Relaxed structures: P4/mmm MnIr(112) on Pnma YAlO3(001)

2 cells of MnIr(112) on 1 of YAlO3(001), with [11-1] along [100]; the film is strained by +0.6% and −4.6% in the plane and +2.2% along its normal. The learned potential PET-MAD placed the film on the substrate, for up to three pairs of terminations. DFT then relaxed up to 6 Å on each side of the interface, with the rest of the substrate held and the rest of the film rigid, and the same atoms of each slab alone.

The interface (14 Al, 18 Ir, 18 Mn, 42 O and 14 Y atoms), relaxed in r2SCAN+rVV10:
106
Lattice="5.3082 0 0 0 7.3587 0 0 0 43.2" pbc="T T F"
O 1.717 0.129 6.674
O 1.718 3.551 6.672
O 0.017 5.519 7.214
Y 2.765 1.843 7.51
Y 2.428 5.521 7.48
Al 0.158 3.725 7.636
Al 0.158 7.313 7.637
O 5.098 1.84 7.707
O 3.788 3.954 8.599
O 3.788 7.083 8.601
O 1.081 3.957 9.19
O 1.083 7.078 9.188
O 2.512 1.839 9.722
Y 5.016 5.519 10.068
Al 2.664 0.001 10.154
Y 0.253 1.84 10.208
Al 2.664 3.677 10.154
O 2.791 5.518 10.579
O 4.205 0.337 11.225
O 4.205 3.342 11.225
O 1.565 0.328 11.696
O 1.565 3.351 11.696
O 0.111 5.519 12.311
Al 0 0 12.74
Y 2.93 1.84 12.68
Al 0 3.679 12.74
Y 2.378 5.519 12.801
O 5.197 1.84 13.17
O 3.752 4.001 13.807
O 3.752 7.037 13.807
O 1.098 4.001 14.258
O 1.098 7.037 14.258
O 2.543 1.84 14.895
Al 2.654 0 15.324
Al 2.654 3.679 15.324
Y 5.032 5.519 15.264
Y 0.276 1.84 15.385
O 2.765 5.519 15.754
O 4.21 0.322 16.391
O 4.21 3.357 16.391
O 1.556 0.322 16.842
O 1.556 3.357 16.842
O 0.111 5.519 17.479
Y 2.93 1.84 17.848
Al 0 0 17.909
Al 0 3.679 17.909
Y 2.378 5.519 17.969
O 5.197 1.84 18.338
O 3.743 4.005 18.952
O 3.743 7.033 18.953
O 1.105 3.993 19.441
O 1.105 7.045 19.441
O 2.542 1.84 20.089
Y 5.03 5.519 20.422
Al 2.671 0.002 20.495
Al 2.671 3.678 20.495
Y 0.285 1.839 20.565
O 2.76 5.52 20.921
O 4.266 0.238 21.456
O 4.266 3.44 21.456
O 1.601 0.289 22.091
O 1.601 3.39 22.092
O 0.192 5.519 22.747
Al 5.259 0.032 22.996
Al 5.259 3.648 22.995
Y 2.423 5.519 23.127
Y 2.845 1.839 23.239
O 5.198 1.84 23.322
O 3.705 3.878 23.966
O 3.705 7.159 23.966
Ir 1.074 3.698 25.835
Mn 3.705 3.723 25.818
Ir 1.074 7.338 25.835
Mn 3.705 7.313 25.818
Mn 2.332 1.838 27.084
Ir 5.02 1.839 27.089
Mn 2.314 5.518 27.131
Ir 5.022 5.518 27.119
Mn 0.926 0.008 28.513
Ir 3.599 0.003 28.454
Mn 0.926 3.668 28.513
Ir 3.599 3.673 28.454
Ir 2.204 1.839 29.811
Mn 4.838 1.838 29.804
Ir 2.202 5.518 29.813
Mn 4.84 5.518 29.8
Ir 0.792 3.678 31.157
Mn 3.446 3.678 31.157
Ir 0.792 7.358 31.157
Mn 3.446 7.358 31.157
Mn 2.027 1.838 32.502
Ir 4.681 1.838 32.502
Mn 2.027 5.518 32.502
Ir 4.681 5.518 32.502
Mn 0.607 3.678 33.847
Ir 3.261 3.678 33.847
Mn 0.607 7.358 33.847
Ir 3.261 7.358 33.847
Ir 1.842 1.838 35.192
Mn 4.496 1.838 35.192
Ir 1.842 5.518 35.192
Mn 4.496 5.518 35.192
Ir 0.422 3.678 36.537
Mn 3.076 3.678 36.537
Ir 0.422 7.358 36.537
Mn 3.076 7.358 36.537

The slab of Pnma YAlO3(001) alone (14 Al, 42 O and 14 Y atoms), relaxed in r2SCAN+rVV10:
70
Lattice="5.3082 0 0 0 7.3587 0 0 0 30.72" pbc="T T F"
O 1.717 0.129 6.71
O 1.718 3.551 6.708
O 0.017 5.519 7.25
Y 2.765 1.843 7.545
Y 2.428 5.521 7.516
O 5.098 1.84 7.742
Al 0.158 3.725 7.672
Al 0.158 7.313 7.673
O 3.788 3.954 8.634
O 3.788 7.083 8.637
O 1.081 3.957 9.226
O 1.083 7.078 9.224
O 2.512 1.839 9.757
Y 5.016 5.519 10.103
Al 2.664 0.001 10.189
Y 0.253 1.84 10.243
Al 2.664 3.677 10.189
O 2.791 5.518 10.615
O 4.205 0.337 11.261
O 4.205 3.342 11.261
O 1.565 0.328 11.732
O 1.565 3.351 11.732
O 0.111 5.519 12.347
Y 2.93 1.84 12.715
Al 0 0 12.776
Al 0 3.679 12.776
Y 2.378 5.519 12.837
O 5.197 1.84 13.205
O 3.752 4.001 13.842
O 3.752 7.037 13.842
O 1.098 4.001 14.294
O 1.098 7.037 14.294
O 2.543 1.84 14.931
Y 5.032 5.519 15.299
Al 2.654 0 15.36
Y 0.276 1.84 15.421
Al 2.654 3.679 15.36
O 2.765 5.519 15.789
O 4.21 0.322 16.426
O 4.21 3.357 16.426
O 1.556 0.322 16.878
O 1.556 3.357 16.878
O 0.111 5.519 17.515
Al 0 0 17.944
Y 2.93 1.84 17.883
Al 0 3.679 17.944
Y 2.378 5.519 18.005
O 5.197 1.84 18.373
O 3.745 4.009 18.998
O 3.745 7.029 18.998
O 1.101 4.011 19.469
O 1.101 7.028 19.469
O 2.521 1.84 20.115
Al 2.645 -0.001 20.536
Al 2.645 3.681 20.536
Y 5.05 5.519 20.474
Y 0.292 1.84 20.606
O 2.79 5.52 20.971
O 4.226 0.28 21.497
O 4.227 3.4 21.497
O 1.521 0.276 22.095
O 1.521 3.404 22.095
Al 5.147 0.048 23.046
Al 5.146 3.633 23.046
O 0.202 5.52 22.97
Y 2.868 1.84 23.233
Y 2.543 5.519 23.184
O 5.298 1.84 23.484
O 3.596 3.809 24.011
O 3.596 7.231 24.011

The strained slab of P4/mmm MnIr(112) alone (18 Ir and 18 Mn atoms), relaxed in r2SCAN+rVV10:
36
Lattice="5.3082 0 0 0 7.3587 0 0 0 24" pbc="T T F"
Mn 3.698 3.677 6.598
Mn 3.698 7.357 6.598
Ir 1.075 3.677 6.768
Ir 1.075 7.357 6.768
Ir 4.979 1.838 7.947
Ir 4.979 5.517 7.947
Mn 2.33 1.838 7.997
Mn 2.33 5.517 7.997
Mn 0.906 3.677 9.342
Ir 3.572 3.677 9.344
Mn 0.906 7.357 9.342
Ir 3.572 7.357 9.344
Ir 2.169 1.838 10.68
Mn 4.815 1.838 10.658
Ir 2.169 5.517 10.68
Mn 4.815 5.517 10.658
Ir 0.765 3.677 12
Mn 3.42 3.677 12
Ir 0.765 7.357 12
Mn 3.42 7.357 12
Mn 2 1.838 13.345
Ir 4.654 1.838 13.345
Mn 2 5.517 13.345
Ir 4.654 5.517 13.345
Mn 0.581 3.677 14.69
Ir 3.235 3.677 14.69
Mn 0.581 7.357 14.69
Ir 3.235 7.357 14.69
Ir 1.815 1.838 16.035
Mn 4.469 1.838 16.035
Ir 1.815 5.517 16.035
Mn 4.469 5.517 16.035
Ir 0.395 3.677 17.38
Mn 3.05 3.677 17.38
Ir 0.395 7.357 17.38
Mn 3.05 7.357 17.38

The interface (14 Al, 18 Ir, 18 Mn, 42 O and 14 Y atoms), relaxed in r2SCAN+rVV10:
106
Lattice="5.3082 0 0 0 7.3587 0 0 0 43.2" pbc="T T F"
O 3.392 0.106 6.599
O 1.704 3.605 6.687
O 0.145 5.619 7.199
Y 2.457 5.644 7.527
Y 2.761 1.975 7.585
Al 4.95 7.308 7.627
Al 0.192 3.791 7.67
O 5.194 1.831 7.793
O 3.8 3.99 8.556
O 3.868 6.945 8.982
O 1.193 7.127 9.013
O 1.087 3.94 9.253
O 2.57 1.857 9.813
Y 0.251 1.824 10.241
Y 5.096 5.529 10.188
Al 2.662 3.687 10.254
Al 2.661 7.352 10.26
O 2.75 5.495 10.702
O 4.232 3.365 11.281
O 4.185 0.361 11.38
O 1.52 0.319 11.725
O 1.568 3.343 11.788
O 0.111 5.519 12.406
Al 0 0 12.836
Y 2.93 1.84 12.775
Al 0 3.679 12.836
Y 2.378 5.519 12.897
O 5.197 1.84 13.265
O 3.752 4.001 13.902
O 3.752 7.037 13.902
O 1.098 4.001 14.354
O 1.098 7.037 14.354
O 2.543 1.84 14.991
Al 2.654 0 15.42
Al 2.654 3.679 15.42
Y 5.032 5.519 15.359
Y 0.276 1.84 15.481
O 2.765 5.519 15.849
O 4.21 0.322 16.486
O 4.21 3.357 16.486
O 1.556 0.322 16.938
O 1.556 3.357 16.938
O 0.111 5.519 17.575
Y 2.93 1.84 17.943
Al 0 0 18.004
Al 0 3.679 18.004
Y 2.378 5.519 18.065
O 5.197 1.84 18.433
O 3.745 4.006 19.048
O 3.745 7.032 19.048
O 1.106 3.994 19.537
O 1.106 7.044 19.536
O 2.54 1.841 20.178
Y 5.027 5.519 20.512
Al 2.674 0.006 20.595
Al 2.674 3.675 20.595
Y 0.291 1.84 20.652
O 2.764 5.52 21.026
O 4.269 0.255 21.549
O 4.269 3.424 21.549
O 1.608 0.299 22.191
O 1.607 3.38 22.191
O 0.182 5.519 22.814
Al 5.259 0.032 23.082
Al 5.259 3.648 23.081
Y 2.4 5.519 23.229
Y 2.832 1.84 23.38
O 5.205 1.84 23.467
O 3.7 3.886 24.047
O 3.701 7.152 24.047
Ir 1.072 3.759 25.875
Mn 3.812 3.77 25.893
Ir 1.072 7.279 25.875
Mn 3.812 7.269 25.893
Ir 2.446 1.84 27.007
Mn 5.128 1.84 27.147
Ir 2.434 5.519 27.203
Mn 5.142 5.519 27.258
Ir 3.859 0.02 28.512
Ir 3.859 3.659 28.512
Mn 1.229 0.029 28.57
Mn 1.229 3.65 28.57
Mn 2.621 1.84 29.866
Ir 5.259 1.84 29.885
Mn 2.625 5.519 29.865
Ir 5.262 5.519 29.884
Ir 1.365 0 31.224
Mn 4.019 0 31.224
Ir 1.365 3.679 31.224
Mn 4.019 3.679 31.224
Mn 0.131 1.84 32.569
Ir 2.785 1.84 32.569
Mn 0.131 5.519 32.569
Ir 2.785 5.519 32.569
Mn 1.55 0 33.914
Ir 4.204 0 33.914
Mn 1.55 3.679 33.914
Ir 4.204 3.679 33.914
Ir 0.316 1.84 35.259
Mn 2.97 1.84 35.259
Ir 0.316 5.519 35.259
Mn 2.97 5.519 35.259
Ir 1.735 0 36.604
Mn 4.389 0 36.604
Ir 1.735 3.679 36.604
Mn 4.389 3.679 36.604

The slab of Pnma YAlO3(001) alone (14 Al, 42 O and 14 Y atoms), relaxed in r2SCAN+rVV10:
70
Lattice="5.3082 0 0 0 7.3587 0 0 0 30.72" pbc="T T F"
O 3.392 0.106 6.624
O 1.704 3.605 6.712
O 0.145 5.619 7.224
Y 2.761 1.975 7.609
Y 2.457 5.644 7.551
Al 0.192 3.791 7.695
Al 4.95 7.308 7.652
O 5.194 1.831 7.817
O 3.8 3.99 8.581
O 3.868 6.945 9.006
O 1.193 7.127 9.037
O 1.087 3.94 9.277
O 2.57 1.857 9.838
Y 5.096 5.529 10.213
Y 0.251 1.824 10.265
Al 2.662 3.687 10.279
Al 2.661 7.352 10.284
O 2.75 5.495 10.727
O 4.232 3.365 11.306
O 4.185 0.361 11.404
O 1.52 0.319 11.749
O 1.568 3.343 11.813
O 0.111 5.519 12.431
Y 2.93 1.84 12.8
Al 0 0 12.86
Al 0 3.679 12.86
Y 2.378 5.519 12.921
O 5.197 1.84 13.29
O 3.752 4.001 13.927
O 3.752 7.037 13.927
O 1.098 4.001 14.378
O 1.098 7.037 14.378
O 2.543 1.84 15.015
Al 2.654 0 15.444
Al 2.654 3.679 15.444
Y 5.032 5.519 15.384
Y 0.276 1.84 15.505
O 2.765 5.519 15.874
O 4.21 0.322 16.511
O 4.21 3.357 16.511
O 1.556 0.322 16.962
O 1.556 3.357 16.962
O 0.111 5.519 17.599
Al 0 0 18.028
Y 2.93 1.84 17.968
Al 0 3.679 18.028
Y 2.378 5.519 18.089
O 5.197 1.84 18.458
O 3.745 4.009 19.082
O 3.745 7.029 19.082
O 1.101 4.011 19.553
O 1.101 7.028 19.553
O 2.521 1.84 20.2
Al 2.645 -0.001 20.62
Al 2.645 3.681 20.62
Y 5.05 5.519 20.559
Y 0.292 1.84 20.691
O 2.79 5.519 21.055
O 4.226 0.279 21.582
O 4.226 3.401 21.581
O 1.521 0.276 22.179
O 1.521 3.404 22.179
Al 5.147 0.047 23.13
Al 5.147 3.633 23.13
O 0.203 5.519 23.054
Y 2.868 1.84 23.317
Y 2.543 5.519 23.268
O 5.298 1.84 23.568
O 3.597 3.809 24.095
O 3.596 7.23 24.095
